Computed properties of Gd6GaFeO2 (Fm-3m)

This crystal was modelled from La3GaO (Pm-3m; itself a constructed crystal) by replacing 50% of the Ga by Fe in an ordered pattern, then replacing La by Gd.

How was it computed?
The geometry is from PBEsol (our DFT code, 420 eV cutoff) under symmetry constraints. Single-point runs followed with PBEsol+U (VASP; U = 6 eV on Gd f).

Computing times, on virtual CPUs of a shared AMD EPYC server
Method | k-points | One run
PBEsol (our DFT code) | 6×6×6 | 83 s on 2 CPUs
PBEsol+U (VASP) | 6×6×6 | not given
r2SCAN (our DFT code) | 6×6×6 | 64 s on 1 CPU
PBEsol+DMFT (w2dynamics) | 8×8×8 | not given
One run is the wall time to compute the 10-atom cell from scratch, at fixed geometry with those k-points, plus any analysis of its bands, orbitals and charges, which differs between methods. DMFT's k-points and times are for primitive cells, which can have fewer atoms, and one run covers its bands and all the iterations of its loop.

PBEsol: Without U the 4f levels lie too near the Fermi level. PBEsol+U: An open 4f shell can settle in one of several states. Bulk Gd6GaFeO2 was computed with parallel spins. At its relaxed geometry under PBEsol, the lower of two antiparallel starts ends about 20 meV per magnetic atom lower, so the moment, gap and stability given are not the ground state's.

Where are the atoms?
The crystal is cubic (Fm-3m). Its primitive cell in JSON:
{"lattice_angstrom": [[0.0, -4.6955, -4.6955], [-4.6955, 4.6955, 0.0], [0.0, 4.6955, -4.6955]], "species": ["O", "O", "Fe", "Ga", "Gd", "Gd", "Gd", "Gd", "Gd", "Gd"], "fractional": [[0.25, 0.5, 0.25], [0.75, 0.5, 0.75], [0.0, 0.0, 0.0], [0.5, 0.0, 0.5], [0.5, 0.0, 0.0], [0.0, 0.0, 0.5], [0.5, 0.5, 0.0], [0.0, 0.5, 0.5], [0.5, 0.5, 0.5], [0.0, 0.5, 0.0]]}

What does the calculation predict?
Property | PBEsol | PBEsol+U
Formation energy (eV/atom) | −1.208 | n/a
Spin moment per atom (μB) | 4.57 | 4.65
Volume per atom (Å³) | 20.71 | n/a

It has no band gap in PBEsol, and the states at the Fermi level are mainly Gd d, Fe d and Gd f. The machine-learned potential PET-OMat-S disagrees on the volume per atom, giving 22.25 Å³. The hybrid HSE06 in our DFT code has no result, as its electronic state failed the program's own checks. Dynamical mean-field theory (PBEsol+DMFT in w2dynamics; U = 7.2 eV and J = 0.82 eV on Fe d; a static U of 8 eV on O p; no 4f states) describes the paramagnet at 600 K. Such results depend on U and J, and some true Mott insulators stay metals. The paramagnet is a metal whose carriers scatter strongly off the large moments of Fe, so no mass enhancement is given. It has unscreened d moments of up to 2.8 μB.

What is known of its stability?
At 0 K, PBEsol finds it unstable in this magnetic order.